Relaxed structures: F-43m InP(100) on I-4 InPS4(100)

6 cells of InP(100) on 2 of InPS4(100), with [010] along [010]; the film is strained by +2.6% and −4.2% in the plane and +1.1% along its normal. The learned potential PET-MAD placed the film on the substrate, for up to three pairs of terminations. DFT then relaxed up to 6 Å on each side of the interface, with the rest of the substrate held and the rest of the film rigid, and the same atoms of each slab alone.

The interface (62 In, 62 P and 56 S atoms), relaxed in r2SCAN+rVV10:
180
Lattice="5.6373 0 0 0 18.1162 0 0 0 57.6" pbc="T T F"
S 3.793 7.943 6.701
S 3.793 17.001 6.701
S 1.341 5.667 6.855
S 1.341 14.725 6.855
P 2.586 6.724 7.858
P 2.586 15.782 7.858
In 5.181 8.206 8.703
In 5.181 17.264 8.703
S 4.073 5.721 9.014
S 4.073 14.779 9.014
S 1.815 7.907 9.412
S 1.815 16.965 9.412
S 1.068 3.353 9.515
S 1.068 12.412 9.515
S 4.233 1.204 9.775
S 4.233 10.263 9.775
P 5.627 2.244 10.856
In 2.818 4.534 10.858
P 5.627 11.303 10.856
In 2.818 13.592 10.858
S 1.331 1.145 11.931
S 1.331 10.203 11.931
S 4.546 3.345 12.211
S 4.546 12.403 12.211
S 3.909 7.874 12.332
S 3.909 16.932 12.332
S 1.47 5.713 12.59
S 1.47 14.771 12.59
In 0 0 13.681
P 2.819 6.794 13.681
In 0 9.058 13.681
P 2.819 15.852 13.681
S 4.167 5.713 14.772
S 4.167 14.771 14.772
S 1.728 7.874 15.03
S 1.728 16.932 15.03
S 1.091 3.345 15.151
S 1.091 12.403 15.151
S 4.289 1.184 15.409
S 4.289 10.242 15.409
P 0 2.264 16.5
In 2.819 4.529 16.5
P 0 11.323 16.5
In 2.819 13.587 16.5
S 1.349 1.184 17.59
S 1.349 10.242 17.59
S 4.546 3.345 17.848
S 4.546 12.403 17.848
S 3.909 7.874 17.97
S 3.909 16.932 17.97
S 1.47 5.713 18.228
S 1.47 14.771 18.228
In 0 0 19.318
P 2.819 6.794 19.318
In 0 9.058 19.318
P 2.819 15.852 19.318
S 4.167 5.713 20.409
S 4.167 14.771 20.409
S 1.737 7.891 20.659
S 1.111 12.404 20.71
S 1.728 16.931 20.683
S 4.277 1.283 21.003
S 1.084 3.505 20.953
S 4.331 10.206 21.063
P 0.085 11.297 22.091
In 2.835 13.524 22.117
P 5.596 2.314 22.186
In 2.84 4.703 22.285
S 1.516 10.251 23.132
S 1.216 1.113 23.252
S 4.599 12.343 23.436
S 4.486 3.352 23.588
S 1.66 6.418 23.743
S 4.205 16.06 23.826
S 4.493 8.154 24.112
S 1.486 14.263 24.098
In 5.386 18.015 24.883
P 3.078 7.077 25.053
P 2.745 15.484 25.138
In 0.454 9.793 25.348
S 3.458 5.295 26.096
S 1.774 16.992 26.058
S 2.17 8.274 26.557
P 5.408 4.786 26.749
P 5.246 11.723 26.657
S 3.43 14.433 26.841
P 4.91 0.683 27.166
In 1.308 13.083 28.105
In 1.5 1.501 28.272
In 3.732 3.366 28.341
In 0.832 6.499 28.337
In 4.308 16.552 28.296
In 4.34 10.326 28.515
P 5.574 14.689 29.62
P 2.679 5.45 29.706
P 5.469 8.458 29.72
P 2.575 17.698 29.747
P 2.628 11.647 29.785
P 5.478 2.512 29.974
In 3.967 7.004 31.25
In 4.124 13.208 31.219
In 4.018 0.985 31.294
In 1.242 4.086 31.297
In 1.22 10.053 31.259
In 1.268 16.165 31.253
P 2.64 2.544 32.751
P 5.459 5.564 32.751
P 2.64 8.583 32.751
P 5.459 11.602 32.751
P 2.64 14.622 32.751
P 5.459 17.641 32.751
In 1.231 1.035 34.239
In 4.05 4.054 34.239
In 1.231 7.073 34.239
In 4.05 10.093 34.239
In 1.231 13.112 34.239
In 4.05 16.131 34.239
P 5.459 2.544 35.726
P 2.64 5.564 35.726
P 5.459 8.583 35.726
P 2.64 11.602 35.726
P 5.459 14.622 35.726
P 2.64 17.641 35.726
In 4.05 1.035 37.214
In 1.231 4.054 37.214
In 4.05 7.073 37.214
In 1.231 10.093 37.214
In 4.05 13.112 37.214
In 1.231 16.131 37.214
P 2.64 2.544 38.701
P 5.459 5.564 38.701
P 2.64 8.583 38.701
P 5.459 11.602 38.701
P 2.64 14.622 38.701
P 5.459 17.641 38.701
In 1.231 1.035 40.188
In 4.05 4.054 40.188
In 1.231 7.073 40.188
In 4.05 10.093 40.188
In 1.231 13.112 40.188
In 4.05 16.131 40.188
P 5.459 2.544 41.676
P 2.64 5.564 41.676
P 5.459 8.583 41.676
P 2.64 11.602 41.676
P 5.459 14.622 41.676
P 2.64 17.641 41.676
In 4.05 1.035 43.163
In 1.231 4.054 43.163
In 4.05 7.073 43.163
In 1.231 10.093 43.163
In 4.05 13.112 43.163
In 1.231 16.131 43.163
P 2.64 2.544 44.651
P 5.459 5.564 44.651
P 2.64 8.583 44.651
P 5.459 11.602 44.651
P 2.64 14.622 44.651
P 5.459 17.641 44.651
In 1.223 1.009 46.136
In 4.056 4.08 46.133
In 1.223 7.048 46.136
In 4.056 10.119 46.133
In 1.223 13.087 46.136
In 4.056 16.158 46.133
P 5.457 2.546 47.611
P 5.457 8.585 47.611
P 5.457 14.624 47.611
P 2.635 5.557 47.673
P 2.635 11.596 47.673
P 2.635 17.635 47.673
In 3.726 1.365 49.06
In 1.551 3.718 49.076
In 3.726 7.404 49.06
In 1.551 9.757 49.076
In 3.726 13.443 49.06
In 1.551 15.795 49.076
P 2.629 2.52 50.9
P 2.629 8.559 50.9
P 2.629 14.597 50.9

The strained slab of F-43m InP(100) alone (48 In and 48 P atoms), relaxed in r2SCAN+rVV10:
96
Lattice="5.6373 0 0 0 18.1162 0 0 0 38.4" pbc="T T F"
P 5.44 5.596 6.989
P 5.44 11.632 6.99
P 5.439 17.674 6.991
In 0.931 0.684 8.818
In 4.393 4.387 8.812
In 0.93 6.723 8.817
In 4.392 10.425 8.813
In 0.929 12.76 8.818
In 4.394 16.465 8.814
P 5.479 2.54 10.222
P 5.479 8.577 10.221
P 5.479 14.616 10.223
P 2.657 5.551 10.295
P 2.656 11.589 10.296
P 2.658 17.629 10.296
In 4.065 1.049 11.762
In 1.248 4.027 11.767
In 4.064 7.087 11.762
In 1.247 10.065 11.768
In 4.063 13.125 11.762
In 1.248 16.105 11.768
P 2.655 2.537 13.252
P 5.474 5.556 13.252
P 2.655 8.576 13.252
P 5.474 11.595 13.252
P 2.655 14.614 13.252
P 5.474 17.634 13.252
In 1.246 1.027 14.739
In 4.065 4.047 14.739
In 1.246 7.066 14.739
In 4.065 10.085 14.739
In 1.246 13.105 14.739
In 4.065 16.124 14.739
P 5.474 2.537 16.227
P 2.655 5.556 16.227
P 5.474 8.576 16.227
P 2.655 11.595 16.227
P 5.474 14.614 16.227
P 2.655 17.634 16.227
In 4.065 1.027 17.714
In 1.246 4.047 17.714
In 4.065 7.066 17.714
In 1.246 10.085 17.714
In 4.065 13.105 17.714
In 1.246 16.124 17.714
P 2.655 2.537 19.202
P 5.474 5.556 19.202
P 2.655 8.576 19.202
P 5.474 11.595 19.202
P 2.655 14.614 19.202
P 5.474 17.634 19.202
In 1.246 1.027 20.689
In 4.065 4.047 20.689
In 1.246 7.066 20.689
In 4.065 10.085 20.689
In 1.246 13.105 20.689
In 4.065 16.124 20.689
P 5.474 2.537 22.176
P 2.655 5.556 22.176
P 5.474 8.576 22.176
P 2.655 11.595 22.176
P 5.474 14.614 22.176
P 2.655 17.634 22.176
In 4.065 1.027 23.664
In 1.246 4.047 23.664
In 4.065 7.066 23.664
In 1.246 10.085 23.664
In 4.065 13.105 23.664
In 1.246 16.124 23.664
P 2.655 2.537 25.151
P 5.474 5.556 25.151
P 2.655 8.576 25.151
P 5.474 11.595 25.151
P 2.655 14.614 25.151
P 5.474 17.634 25.151
In 1.238 1.002 26.636
In 4.071 4.073 26.633
In 1.238 7.041 26.636
In 4.071 10.112 26.633
In 1.238 13.08 26.636
In 4.071 16.151 26.633
P 5.472 2.539 28.112
P 5.472 8.578 28.112
P 5.472 14.616 28.112
P 2.65 5.55 28.173
P 2.65 11.589 28.173
P 2.65 17.628 28.173
In 3.74 1.358 29.561
In 1.566 3.711 29.576
In 3.74 7.397 29.561
In 1.566 9.749 29.576
In 3.74 13.436 29.561
In 1.566 15.788 29.576
P 2.644 2.513 31.401
P 2.644 8.551 31.401
P 2.644 14.59 31.401

The interface (62 In, 62 P and 56 S atoms), relaxed in r2SCAN+rVV10:
180
Lattice="5.6373 0 0 0 18.1162 0 0 0 57.6" pbc="T T F"
S 3.793 7.943 7.159
S 3.793 17.001 7.159
S 1.341 5.667 7.314
S 1.341 14.725 7.314
P 2.586 6.724 8.316
P 2.586 15.782 8.316
In 5.181 8.206 9.161
In 5.181 17.264 9.161
S 4.073 5.721 9.472
S 4.073 14.779 9.472
S 1.815 7.907 9.871
S 1.815 16.965 9.871
S 1.068 3.353 9.974
S 1.068 12.412 9.974
S 4.233 1.204 10.233
S 4.233 10.263 10.233
P 5.627 2.244 11.315
In 2.818 4.534 11.317
P 5.627 11.303 11.315
In 2.818 13.592 11.317
S 1.331 1.145 12.39
S 1.331 10.203 12.39
S 4.546 3.345 12.67
S 4.546 12.403 12.67
S 3.909 7.874 12.791
S 3.909 16.932 12.791
S 1.47 5.713 13.049
S 1.47 14.771 13.049
In 0 0 14.14
P 2.819 6.794 14.14
In 0 9.058 14.14
P 2.819 15.852 14.14
S 4.167 5.713 15.231
S 4.167 14.771 15.231
S 1.728 7.874 15.488
S 1.728 16.932 15.488
S 1.091 3.345 15.61
S 1.091 12.403 15.61
S 4.289 1.184 15.868
S 4.289 10.242 15.868
P 0 2.264 16.959
In 2.819 4.529 16.959
P 0 11.323 16.959
In 2.819 13.587 16.959
S 1.349 1.184 18.049
S 1.349 10.242 18.049
S 4.546 3.345 18.307
S 4.546 12.403 18.307
S 3.909 7.874 18.429
S 3.909 16.932 18.429
S 1.47 5.713 18.686
S 1.47 14.771 18.686
In 0 0 19.777
P 2.819 6.794 19.777
In 0 9.058 19.777
P 2.819 15.852 19.777
S 4.167 5.713 20.868
S 4.167 14.771 20.868
S 1.072 3.395 21.133
S 1.733 7.895 21.122
S 1.717 16.931 21.131
S 4.248 1.211 21.376
S 1.087 12.445 21.535
S 4.357 10.289 21.624
P 5.63 2.268 22.451
In 2.804 4.506 22.573
In 2.884 13.644 22.716
P 0.012 11.29 22.878
S 1.41 1.216 23.491
S 3.984 16.968 23.633
S 4.556 3.269 23.864
S 1.417 5.833 24.097
S 1.226 10.213 24.085
S 3.941 8.007 24.245
S 4.505 12.458 24.162
S 1.767 14.96 24.733
In 0.456 17.38 24.73
P 2.838 6.67 25.32
P 3.256 16.275 25.412
In 5.383 9.11 26.035
S 4.103 5.287 26.095
S 2.262 17.819 26.38
S 4.705 15.636 26.642
S 1.753 7.497 26.882
In 4.028 10.571 28.132
In 3.25 5.432 28.459
In 3.425 16.998 28.761
P 4.986 0.706 29.242
P 1.795 3.581 29.233
P 4.899 12.698 29.203
P 1.967 9.64 29.308
P 1.672 15.393 29.343
P 4.997 6.95 29.405
In 3.381 2.144 30.697
In 0.543 5.146 30.818
In 0.597 11.228 30.792
In 3.35 14.086 30.757
In 3.379 8.188 30.891
In 0.558 17.186 30.859
P 2.001 0.623 32.3
P 4.764 3.617 32.311
P 1.968 6.645 32.348
P 4.831 9.713 32.337
P 4.737 15.648 32.309
P 1.979 12.667 32.357
In 0.558 2.111 33.801
In 3.377 5.13 33.801
In 0.558 8.15 33.801
In 3.377 11.169 33.801
In 0.558 14.188 33.801
In 3.377 17.208 33.801
P 4.786 0.601 35.289
P 1.967 3.62 35.289
P 4.786 6.64 35.289
P 1.967 9.659 35.289
P 4.786 12.679 35.289
P 1.967 15.698 35.289
In 3.377 2.111 36.776
In 0.558 5.13 36.776
In 3.377 8.15 36.776
In 0.558 11.169 36.776
In 3.377 14.188 36.776
In 0.558 17.208 36.776
P 1.967 0.601 38.264
P 4.786 3.62 38.264
P 1.967 6.64 38.264
P 4.786 9.659 38.264
P 1.967 12.679 38.264
P 4.786 15.698 38.264
In 0.558 2.111 39.751
In 3.377 5.13 39.751
In 0.558 8.15 39.751
In 3.377 11.169 39.751
In 0.558 14.188 39.751
In 3.377 17.208 39.751
P 4.786 0.601 41.239
P 1.967 3.62 41.239
P 4.786 6.64 41.239
P 1.967 9.659 41.239
P 4.786 12.679 41.239
P 1.967 15.698 41.239
In 3.377 2.111 42.726
In 0.558 5.13 42.726
In 3.377 8.15 42.726
In 0.558 11.169 42.726
In 3.377 14.188 42.726
In 0.558 17.208 42.726
P 1.967 0.601 44.213
P 4.786 3.62 44.213
P 1.967 6.64 44.213
P 4.786 9.659 44.213
P 1.967 12.679 44.213
P 4.786 15.698 44.213
In 0.558 2.111 45.701
In 3.377 5.13 45.701
In 0.558 8.15 45.701
In 3.377 11.169 45.701
In 0.558 14.188 45.701
In 3.377 17.208 45.701
P 4.803 0.595 47.181
P 1.948 3.629 47.179
P 4.803 6.633 47.181
P 1.948 9.668 47.179
P 4.803 12.672 47.181
P 1.948 15.707 47.179
In 3.374 2.112 48.647
In 3.374 8.151 48.647
In 3.374 14.19 48.647
In 0.56 5.13 48.72
In 0.56 11.169 48.72
In 0.56 17.207 48.72
P 4.543 3.821 50.248
P 4.543 9.86 50.248
P 4.543 15.898 50.248
P 2.218 0.4 50.251
P 2.218 6.438 50.251
P 2.218 12.477 50.251
In 0.553 2.102 50.482
In 0.553 8.141 50.482
In 0.553 14.18 50.482

The strained slab of F-43m InP(100) alone (48 In and 48 P atoms), relaxed in r2SCAN+rVV10:
96
Lattice="5.6373 0 0 0 18.1162 0 0 0 34.56" pbc="T T F"
In 3.387 5.123 6.494
In 3.389 11.16 6.494
In 3.387 17.2 6.497
P 5.037 0.79 6.772
P 1.736 3.418 6.769
P 5.038 6.829 6.769
P 1.738 9.455 6.769
P 5.04 12.866 6.77
P 1.736 15.494 6.772
In 3.385 2.104 8.31
In 3.387 8.141 8.31
In 3.388 14.179 8.31
In 0.568 5.122 8.38
In 0.569 11.16 8.38
In 0.567 17.2 8.381
P 1.994 0.6 9.847
P 4.781 3.603 9.847
P 1.994 6.639 9.847
P 4.781 9.641 9.847
P 1.994 12.678 9.847
P 4.781 15.68 9.847
In 0.569 2.1 11.332
In 3.387 5.12 11.332
In 0.569 8.139 11.332
In 3.387 11.159 11.332
In 0.569 14.178 11.332
In 3.387 17.197 11.332
P 4.797 0.591 12.819
P 1.978 3.61 12.819
P 4.797 6.63 12.819
P 1.978 9.649 12.819
P 4.797 12.668 12.819
P 1.978 15.688 12.819
In 3.387 2.1 14.307
In 0.569 5.12 14.307
In 3.387 8.139 14.307
In 0.569 11.159 14.307
In 3.387 14.178 14.307
In 0.569 17.197 14.307
P 1.978 0.591 15.794
P 4.797 3.61 15.794
P 1.978 6.63 15.794
P 4.797 9.649 15.794
P 1.978 12.668 15.794
P 4.797 15.688 15.794
In 0.569 2.1 17.282
In 3.387 5.12 17.282
In 0.569 8.139 17.282
In 3.387 11.159 17.282
In 0.569 14.178 17.282
In 3.387 17.197 17.282
P 4.797 0.591 18.769
P 1.978 3.61 18.769
P 4.797 6.63 18.769
P 1.978 9.649 18.769
P 4.797 12.668 18.769
P 1.978 15.688 18.769
In 3.387 2.1 20.256
In 0.569 5.12 20.256
In 3.387 8.139 20.256
In 0.569 11.159 20.256
In 3.387 14.178 20.256
In 0.569 17.197 20.256
P 1.978 0.591 21.744
P 4.797 3.61 21.744
P 1.978 6.63 21.744
P 4.797 9.649 21.744
P 1.978 12.668 21.744
P 4.797 15.688 21.744
In 0.569 2.1 23.231
In 3.387 5.12 23.231
In 0.569 8.139 23.231
In 3.387 11.159 23.231
In 0.569 14.178 23.231
In 3.387 17.197 23.231
P 4.814 0.584 24.712
P 1.959 3.619 24.709
P 4.814 6.623 24.712
P 1.959 9.658 24.709
P 4.814 12.662 24.712
P 1.959 15.696 24.709
In 3.385 2.102 26.178
In 3.385 8.141 26.178
In 3.385 14.18 26.178
In 0.57 5.12 26.25
In 0.57 11.158 26.25
In 0.57 17.197 26.25
P 2.229 0.389 27.781
P 4.554 3.81 27.779
P 2.229 6.428 27.781
P 4.554 9.849 27.779
P 2.229 12.467 27.781
P 4.554 15.888 27.779
In 0.564 2.092 28.012
In 0.564 8.131 28.012
In 0.564 14.169 28.012
